Relaxed surfaces of OsB2Ir2 (I4/mmm)

Miller indices refer to the conventional cell with roughly a = 2.8 Å, c = 14.4 Å. A slab's termination, or an adsorbate's site, needn't be the most stable one. Unless it was free, the lattice is the bulk crystal's, which may come from another functional.

A (103) slab (8 B, 8 Ir and 4 Os atoms), relaxed in r2SCAN:
20
Lattice="2.7884 0 0 -1.3942 8.33 0 0 0 22.82" pbc="T T F"
B 1.394 3.138 7.229
Ir 1.394 1.028 7.602
Os 1.394 6.933 7.937
Ir 0 4.557 7.988
B 0 2.444 8.202
B 1.394 1.645 9.577
Os 1.395 5.525 10.095
Ir 0 7.873 10.103
Ir 0 3.125 10.329
B 0 1.007 10.756
B 1.394 0.323 12.064
Ir 0 6.535 12.491
Ir 0 1.786 12.717
Os 1.394 4.134 12.725
B 1.394 8.014 13.243
B 0 7.215 14.618
Ir 0 5.103 14.832
Os 1.394 2.727 14.883
Ir 0 0.301 15.218
B 1.394 6.522 15.591

A (103) slab with N added as an adsorbate (16 B, 16 Ir, 1 N and 8 Os atoms), relaxed in r2SCAN with the first 22 atoms held:
41
Lattice="5.5769 0 0 -1.3942 8.33 0 0 0 22.82" pbc="T T F"
B 1.394 3.138 5.979
B 4.183 3.138 5.979
Ir 1.394 1.028 6.352
Ir 4.183 1.028 6.352
Ir 0 4.557 6.738
Ir 2.789 4.557 6.738
Os 1.394 6.933 6.687
Os 4.183 6.933 6.687
B 0 2.444 6.952
B 2.789 2.444 6.952
B 1.394 1.645 8.327
B 4.183 1.645 8.327
Os 1.395 5.525 8.845
Os 4.183 5.525 8.845
Ir 0 7.873 8.853
Ir 2.789 7.873 8.853
Ir 0 3.125 9.079
Ir 2.789 3.125 9.079
B 0 1.007 9.506
B 2.789 1.007 9.506
B 1.394 0.323 10.814
B 4.182 0.323 10.814
Ir -0.003 6.546 11.232
Ir 2.788 6.553 11.232
Os 1.432 4.154 11.379
Os 4.145 4.155 11.383
Ir -0.001 1.801 11.483
Ir 2.787 1.791 11.459
B 1.392 8.026 12.023
B 4.184 8.025 12.002
B 0.01 7.188 13.338
B 2.775 7.208 13.337
Ir -0.008 5.058 13.52
Ir 2.793 5.1 13.509
Os 1.33 2.737 13.678
Os 4.253 2.734 13.677
Ir 0.002 0.225 14.002
Ir 2.783 0.213 14.069
B 1.392 6.466 14.319
B 4.177 6.477 14.32
N 2.791 2.121 14.772

A (103) slab with N added as an adsorbate (16 B, 16 Ir, 1 N and 8 Os atoms), relaxed in r2SCAN with the first 22 atoms held:
41
Lattice="5.5769 0 0 -1.3942 8.33 0 0 0 22.82" pbc="T T F"
B 1.394 3.138 5.979
B 4.183 3.138 5.979
Ir 1.394 1.028 6.352
Ir 4.183 1.028 6.352
Ir 0 4.557 6.738
Ir 2.789 4.557 6.738
Os 1.394 6.933 6.687
Os 4.183 6.933 6.687
B 0 2.444 6.952
B 2.789 2.444 6.952
B 1.394 1.645 8.327
B 4.183 1.645 8.327
Os 1.395 5.525 8.845
Os 4.183 5.525 8.845
Ir 0 7.873 8.853
Ir 2.789 7.873 8.853
Ir 0 3.125 9.079
Ir 2.789 3.125 9.079
B 0 1.007 9.506
B 2.789 1.007 9.506
B 1.394 0.323 10.814
B 4.182 0.323 10.814
Ir 2.793 6.476 11.15
Ir -0.004 6.536 11.205
Ir 2.781 1.749 11.518
Ir 0.006 1.752 11.518
Os 1.417 4.147 11.482
Os 4.158 4.154 11.475
B 1.455 7.934 12.018
B 4.123 7.948 12.028
B 0.001 7.27 13.221
Ir -0.002 5.097 13.443
Ir 2.79 5.169 13.529
Os 1.447 2.77 13.639
Os 4.123 2.819 13.622
Ir -0.02 0.333 13.942
Ir 2.825 0.316 13.936
B 2.793 7.086 14.533
B 1.157 6.585 14.769
B 4.42 6.586 14.783
N 0.002 6.076 15.445

A (103) slab with O added as an adsorbate (16 B, 16 Ir, 1 O and 8 Os atoms), relaxed in r2SCAN with the first 22 atoms held:
41
Lattice="5.5769 0 0 -1.3942 8.33 0 0 0 22.82" pbc="T T F"
B 1.394 3.138 5.979
B 4.183 3.138 5.979
Ir 1.394 1.028 6.352
Ir 4.183 1.028 6.352
Ir 0 4.557 6.738
Ir 2.789 4.557 6.738
Os 1.394 6.933 6.687
Os 4.183 6.933 6.687
B 0 2.444 6.952
B 2.789 2.444 6.952
B 1.394 1.645 8.327
B 4.183 1.645 8.327
Os 1.395 5.525 8.845
Os 4.183 5.525 8.845
Ir 0 7.873 8.853
Ir 2.789 7.873 8.853
Ir 0 3.125 9.079
Ir 2.789 3.125 9.079
B 0 1.007 9.506
B 2.789 1.007 9.506
B 1.394 0.323 10.814
B 4.182 0.323 10.814
Ir -0.004 6.549 11.222
Ir 2.793 6.491 11.157
Ir 0.004 1.763 11.509
Ir 2.782 1.753 11.499
Os 1.453 4.157 11.469
Os 4.125 4.162 11.459
B 1.45 7.952 12.025
B 4.127 7.962 12.034
B -0.004 7.257 13.244
Ir 0.003 5.025 13.433
Os 1.45 2.785 13.625
Os 4.121 2.826 13.615
Ir 2.786 5.192 13.556
Ir 2.836 0.321 13.944
Ir -0.035 0.353 13.943
B 2.796 7.099 14.54
B -1.082 6.627 14.719
B 1.079 6.608 14.713
O -0.002 6.364 15.634

A (103) slab with O added as an adsorbate (16 B, 16 Ir, 1 O and 8 Os atoms), relaxed in r2SCAN with the first 22 atoms held:
41
Lattice="5.5769 0 0 -1.3942 8.33 0 0 0 22.82" pbc="T T F"
B 1.394 3.138 5.979
B 4.183 3.138 5.979
Ir 1.394 1.028 6.352
Ir 4.183 1.028 6.352
Ir 0 4.557 6.738
Ir 2.789 4.557 6.738
Os 1.394 6.933 6.687
Os 4.183 6.933 6.687
B 0 2.444 6.952
B 2.789 2.444 6.952
B 1.394 1.645 8.327
B 4.183 1.645 8.327
Os 1.395 5.525 8.845
Os 4.183 5.525 8.845
Ir 0 7.873 8.853
Ir 2.789 7.873 8.853
Ir 0 3.125 9.079
Ir 2.789 3.125 9.079
B 0 1.007 9.506
B 2.789 1.007 9.506
B 1.394 0.323 10.814
B 4.182 0.323 10.814
Ir 0 6.533 11.231
Ir 2.786 6.534 11.228
Os 1.378 4.139 11.436
Ir 0.002 1.739 11.54
Ir 2.784 1.787 11.465
Os 4.195 4.139 11.46
B 1.393 8.017 11.981
B 4.181 7.96 12.027
B -0.027 7.229 13.305
B 2.807 7.24 13.302
Os 1.472 2.762 13.637
Os 4.104 2.763 13.638
Ir -0.014 5.111 13.566
Ir 2.805 5.116 13.561
Ir 2.781 0.293 13.948
Ir 0.003 0.387 13.957
B 1.394 6.542 14.295
B 4.182 6.31 14.79
O 4.18 7.293 15.635

A (103) slab (16 B, 16 Ir and 8 Os atoms), relaxed in r2SCAN with the first 22 atoms held:
40
Lattice="5.5769 0 0 -1.3942 8.33 0 0 0 22.82" pbc="T T F"
B 1.394 3.138 5.979
B 4.183 3.138 5.979
Ir 1.394 1.028 6.352
Ir 4.183 1.028 6.352
Ir 0 4.557 6.738
Ir 2.789 4.557 6.738
Os 1.394 6.933 6.687
Os 4.183 6.933 6.687
B 0 2.444 6.952
B 2.789 2.444 6.952
B 1.394 1.645 8.327
B 4.183 1.645 8.327
Os 1.395 5.525 8.845
Os 4.183 5.525 8.845
Ir 0 7.873 8.853
Ir 2.789 7.873 8.853
Ir 0 3.125 9.079
Ir 2.789 3.125 9.079
B 0 1.007 9.506
B 2.789 1.007 9.506
B 1.394 0.323 10.814
B 4.182 0.323 10.814
Ir 2.791 6.486 11.163
Ir 0 6.551 11.222
Ir 0.006 1.764 11.493
Ir 2.78 1.77 11.492
Os 1.436 4.154 11.467
Os 4.145 4.161 11.472
B 1.441 7.977 12.003
B 4.134 7.972 12.003
B -0.005 7.277 13.296
Os 1.373 2.773 13.612
Os 4.201 2.794 13.612
Ir 0.009 5.119 13.557
Ir 2.778 5.194 13.561
Ir -0.019 0.379 13.932
Ir 2.808 0.368 13.939
B 4.266 6.546 14.311
B 1.308 6.553 14.311
B 2.792 7.24 14.579

A (103) slab with N added as an adsorbate (16 B, 16 Ir, 1 N and 8 Os atoms), relaxed in r2SCAN with the first 22 atoms held:
41
Lattice="5.5769 0 0 -1.3942 8.33 0 0 0 22.82" pbc="T T F"
B 1.394 3.138 5.979
B 4.183 3.138 5.979
Ir 1.394 1.028 6.352
Ir 4.183 1.028 6.352
Ir 0 4.557 6.738
Ir 2.789 4.557 6.738
Os 1.394 6.933 6.687
Os 4.183 6.933 6.687
B 0 2.444 6.952
B 2.789 2.444 6.952
B 1.394 1.645 8.327
B 4.183 1.645 8.327
Os 1.395 5.525 8.845
Os 4.183 5.525 8.845
Ir 0 7.873 8.853
Ir 2.789 7.873 8.853
Ir 0 3.125 9.079
Ir 2.789 3.125 9.079
B 0 1.007 9.506
B 2.789 1.007 9.506
B 1.394 0.323 10.814
B 4.182 0.323 10.814
Ir -0.001 6.549 11.198
Ir 2.785 6.508 11.158
Os 1.474 4.162 11.368
Os 4.115 4.166 11.372
Ir 0.005 1.765 11.527
Ir 2.78 1.773 11.477
B 1.443 7.992 12.022
B 4.13 7.964 11.999
B 0.017 7.255 13.253
Ir -0.005 5.097 13.489
Ir 2.801 5.19 13.494
Os 1.335 2.806 13.649
Os 4.255 2.797 13.656
Ir -0.017 0.313 13.938
Ir 2.774 0.293 14.032
B 1.297 6.498 14.288
B 4.29 6.506 14.287
B 2.792 7.163 14.528
N 2.789 2.243 14.759

A (103) slab with N added as an adsorbate (16 B, 16 Ir, 1 N and 8 Os atoms), relaxed in r2SCAN with the first 22 atoms held:
41
Lattice="5.5769 0 0 -1.3942 8.33 0 0 0 22.82" pbc="T T F"
B 1.394 3.138 5.979
B 4.183 3.138 5.979
Ir 1.394 1.028 6.352
Ir 4.183 1.028 6.352
Ir 0 4.557 6.738
Ir 2.789 4.557 6.738
Os 1.394 6.933 6.687
Os 4.183 6.933 6.687
B 0 2.444 6.952
B 2.789 2.444 6.952
B 1.394 1.645 8.327
B 4.183 1.645 8.327
Os 1.395 5.525 8.845
Os 4.183 5.525 8.845
Ir 0 7.873 8.853
Ir 2.789 7.873 8.853
Ir 0 3.125 9.079
Ir 2.789 3.125 9.079
B 0 1.007 9.506
B 2.789 1.007 9.506
B 1.394 0.323 10.814
B 4.182 0.323 10.814
Ir 2.784 6.505 11.192
Ir 0.016 6.567 11.235
Os 1.404 4.172 11.446
Os 4.205 4.165 11.39
Ir 0 1.754 11.484
Ir 2.782 1.767 11.506
B 4.115 7.959 12.021
B 1.443 7.979 12.079
B -0.014 7.314 13.292
Ir 2.796 5.037 13.502
Os 1.317 2.776 13.595
Os 4.271 2.828 13.579
Ir 0.04 5.176 13.572
Ir -0.015 0.434 13.943
Ir 2.741 0.515 13.953
B 4.186 6.567 14.264
B 1.373 6.242 14.701
B 2.994 7.489 15.048
N 1.67 7.376 15.485
